Relaxed structures: Fm-3m AgBr(100) on P63/mmc WSe2(0001)

5 cells of AgBr(100) on 9 of WSe2(0001), with [001] along [1-100]; the film is strained by +3.5% and −0.4% in the plane and −1.1% along its normal. The learned potential PET-MAD placed the film on the substrate, for up to three pairs of terminations. DFT then relaxed up to 6 Å on each side of the interface, with the rest of the substrate held and the rest of the film rigid, and the same atoms of each slab alone.

The interface (40 Ag, 40 Br, 72 Se and 36 W atoms), relaxed in r2SCAN+rVV10:
188
Lattice="0 5.7146 0 -14.8469 -2.8573 0 0 0 60.48" pbc="T T F"
Se -13.191 -1.912 7.121
Se -14.841 0.946 7.121
Se -11.541 0.946 7.121
Se -8.242 0.946 7.121
Se -4.942 0.946 7.121
Se -1.643 0.946 7.121
Se -9.892 3.803 7.121
Se -6.592 3.803 7.121
Se -3.293 3.803 7.121
W -14.843 -0.959 8.784
W -11.544 -0.959 8.784
W -8.245 -0.959 8.784
W -13.194 1.898 8.784
W -9.894 1.898 8.784
W -6.595 1.898 8.784
W -3.296 1.898 8.784
W -4.945 4.755 8.784
W -1.646 4.755 8.784
Se -13.193 -1.912 10.445
Se -14.843 0.945 10.445
Se -11.544 0.945 10.445
Se -8.245 0.945 10.445
Se -4.945 0.945 10.445
Se -1.646 0.945 10.445
Se -9.894 3.803 10.445
Se -6.595 3.802 10.445
Se -3.296 3.803 10.445
Se -11.548 -0.952 13.761
Se -8.248 -0.952 13.761
Se -4.949 -0.952 13.761
Se -13.197 1.905 13.761
Se -9.898 1.905 13.761
Se -6.599 1.905 13.761
Se -3.299 1.905 13.761
Se 0 1.905 13.761
Se -1.65 4.762 13.761
W -13.197 -1.905 15.427
W -9.898 -1.905 15.427
W -11.548 0.952 15.427
W -8.248 0.952 15.427
W -4.949 0.952 15.427
W -1.65 0.952 15.427
W -6.599 3.81 15.427
W -3.299 3.81 15.427
W 0 3.81 15.427
Se -11.548 -0.952 17.093
Se -8.248 -0.952 17.093
Se -4.949 -0.952 17.093
Se -13.197 1.905 17.093
Se -9.898 1.905 17.093
Se -6.599 1.905 17.093
Se -3.299 1.905 17.093
Se 0 1.905 17.093
Se -1.65 4.762 17.093
Se -13.197 -1.905 20.303
Se -9.898 -1.905 20.303
Se -11.548 0.952 20.303
Se -8.248 0.952 20.303
Se -4.949 0.952 20.303
Se -1.65 0.952 20.303
Se -6.599 3.81 20.303
Se -3.299 3.81 20.303
Se 0 3.81 20.303
W -11.548 -0.952 21.969
W -8.248 -0.952 21.969
W -4.949 -0.952 21.969
W -13.197 1.905 21.969
W -9.898 1.905 21.969
W -6.599 1.905 21.969
W -3.299 1.905 21.969
W 0 1.905 21.969
W -1.65 4.762 21.969
Se -13.197 -1.905 23.635
Se -9.898 -1.905 23.635
Se -11.548 0.952 23.635
Se -8.248 0.952 23.635
Se -4.949 0.952 23.635
Se -1.65 0.952 23.635
Se -6.599 3.81 23.635
Se -3.299 3.81 23.635
Se 0 3.81 23.635
Se -11.558 -0.94 26.89
Se -8.262 -0.947 26.897
Se -4.961 -0.94 26.891
Se -13.211 1.917 26.89
Se -9.905 1.913 26.894
Se -6.616 1.916 26.891
Se -3.307 1.916 26.891
Se -0.017 1.913 26.894
Se -1.659 4.768 26.896
W -13.21 -1.89 28.554
W -9.913 -1.899 28.563
W -11.559 0.968 28.554
W -8.258 0.957 28.565
W -4.961 0.971 28.551
W -1.664 0.957 28.565
W -6.609 3.819 28.56
W -3.312 3.82 28.559
W -0.009 3.815 28.563
Se -8.262 -0.961 30.229
Se -11.563 -0.926 30.219
Se -4.961 -0.922 30.217
Se -13.206 1.929 30.22
Se -9.908 1.906 30.227
Se -6.609 1.917 30.225
Se -3.314 1.919 30.224
Se -0.015 1.904 30.228
Se -1.659 4.754 30.229
Ag -13.928 -2.319 33.396
Br -13.918 0.538 33.414
Ag -10.948 0.527 33.399
Ag -5.015 0.495 33.407
Br -7.989 0.612 33.416
Br -2.043 0.604 33.417
Br -5.014 3.349 33.402
Br -10.963 3.383 33.413
Ag -7.985 3.464 33.366
Ag -2.041 3.456 33.366
Br -13.924 -2.286 36.233
Ag -13.931 0.573 36.217
Br -10.96 0.567 36.233
Ag -7.991 0.603 36.219
Br -5.019 0.559 36.233
Ag -2.046 0.599 36.219
Ag -10.953 3.426 36.217
Ag -5.019 3.417 36.211
Br -7.985 3.456 36.218
Br -2.053 3.452 36.22
Ag -13.928 -2.278 39.05
Br -13.928 0.579 39.05
Ag -10.959 0.579 39.05
Br -7.989 0.579 39.05
Ag -5.02 0.579 39.05
Br -2.051 0.579 39.05
Br -10.959 3.437 39.05
Ag -7.989 3.437 39.05
Br -5.02 3.436 39.05
Ag -2.051 3.437 39.05
Br -13.928 -2.278 41.889
Ag -13.928 0.579 41.889
Br -10.959 0.579 41.889
Ag -7.989 0.579 41.889
Br -5.02 0.579 41.889
Ag -2.051 0.579 41.889
Ag -10.959 3.437 41.889
Br -7.989 3.437 41.889
Ag -5.02 3.436 41.889
Br -2.051 3.437 41.889
Ag -13.928 -2.278 44.729
Br -13.928 0.579 44.729
Ag -10.959 0.579 44.729
Br -7.989 0.579 44.729
Ag -5.02 0.579 44.729
Br -2.051 0.579 44.729
Br -10.959 3.437 44.729
Ag -7.989 3.437 44.729
Br -5.02 3.436 44.729
Ag -2.051 3.437 44.729
Br -13.928 -2.278 47.568
Ag -13.928 0.579 47.568
Br -10.959 0.579 47.568
Ag -7.989 0.579 47.568
Br -5.02 0.579 47.568
Ag -2.051 0.579 47.568
Ag -10.959 3.437 47.568
Br -7.989 3.437 47.568
Ag -5.02 3.436 47.568
Br -2.051 3.437 47.568
Br -13.916 0.59 50.354
Br -7.977 0.59 50.354
Br -2.038 0.59 50.354
Br -10.946 3.447 50.354
Br -5.008 3.447 50.354
Ag -13.914 -2.267 50.539
Ag -10.944 0.59 50.539
Ag -5.005 0.59 50.539
Ag -7.975 3.448 50.539
Ag -2.036 3.448 50.539
Ag -13.916 0.588 53.114
Ag -7.978 0.588 53.114
Ag -2.039 0.588 53.114
Ag -10.947 3.445 53.114
Ag -5.008 3.445 53.114
Br -13.919 -2.267 53.373
Br -10.95 0.59 53.373
Br -5.011 0.59 53.373
Br -7.98 3.448 53.373
Br -2.041 3.448 53.373

The strained slab of Fm-3m AgBr(100) alone (40 Ag and 40 Br atoms), relaxed in r2SCAN+rVV10:
80
Lattice="0 5.7146 0 -14.8469 -2.8573 0 0 0 33.6" pbc="T T F"
Br -14.456 0.596 6.769
Br -8.527 0.593 6.768
Br -2.567 0.593 6.778
Br -5.546 3.449 6.774
Br -11.492 3.454 6.77
Ag -14.694 -2.258 7.138
Ag -11.743 0.601 7.147
Ag -8.775 3.452 7.146
Ag -2.828 3.453 7.144
Ag -5.818 0.593 7.155
Ag -13.869 0.577 9.581
Ag -7.927 0.575 9.582
Ag -1.983 0.578 9.584
Ag -10.899 3.432 9.583
Ag -4.956 3.432 9.583
Br -13.893 -2.28 9.766
Br -10.926 0.576 9.766
Br -4.986 0.575 9.765
Br -7.958 3.433 9.764
Br -2.017 3.435 9.766
Ag -13.947 -2.282 12.549
Br -13.947 0.575 12.549
Ag -10.978 0.575 12.549
Br -8.008 0.575 12.549
Ag -5.039 0.575 12.549
Br -2.07 0.575 12.549
Br -10.978 3.432 12.549
Ag -8.008 3.432 12.549
Br -5.039 3.432 12.549
Ag -2.07 3.432 12.549
Br -13.947 -2.282 15.388
Ag -13.947 0.575 15.388
Br -10.978 0.575 15.388
Ag -8.008 0.575 15.388
Br -5.039 0.575 15.388
Ag -2.07 0.575 15.388
Ag -10.978 3.432 15.388
Br -8.008 3.432 15.388
Ag -5.039 3.432 15.388
Br -2.07 3.432 15.388
Ag -13.947 -2.282 18.228
Br -13.947 0.575 18.228
Ag -10.978 0.575 18.228
Br -8.008 0.575 18.228
Ag -5.039 0.575 18.228
Br -2.07 0.575 18.228
Br -10.978 3.432 18.228
Ag -8.008 3.432 18.228
Br -5.039 3.432 18.228
Ag -2.07 3.432 18.228
Br -13.947 -2.282 21.067
Ag -13.947 0.575 21.067
Br -10.978 0.575 21.067
Ag -8.008 0.575 21.067
Br -5.039 0.575 21.067
Ag -2.07 0.575 21.067
Ag -10.978 3.432 21.067
Br -8.008 3.432 21.067
Ag -5.039 3.432 21.067
Br -2.07 3.432 21.067
Br -13.935 0.586 23.853
Br -7.996 0.586 23.853
Br -2.057 0.586 23.853
Br -10.965 3.443 23.853
Br -5.026 3.443 23.853
Ag -13.932 -2.271 24.038
Ag -10.963 0.586 24.038
Ag -5.024 0.586 24.038
Ag -7.994 3.444 24.038
Ag -2.055 3.443 24.038
Ag -13.935 0.584 26.613
Ag -7.996 0.584 26.613
Ag -2.058 0.584 26.613
Ag -10.966 3.441 26.613
Ag -5.027 3.441 26.613
Br -13.938 -2.271 26.872
Br -10.969 0.586 26.872
Br -5.03 0.586 26.872
Br -7.999 3.444 26.872
Br -2.06 3.444 26.872
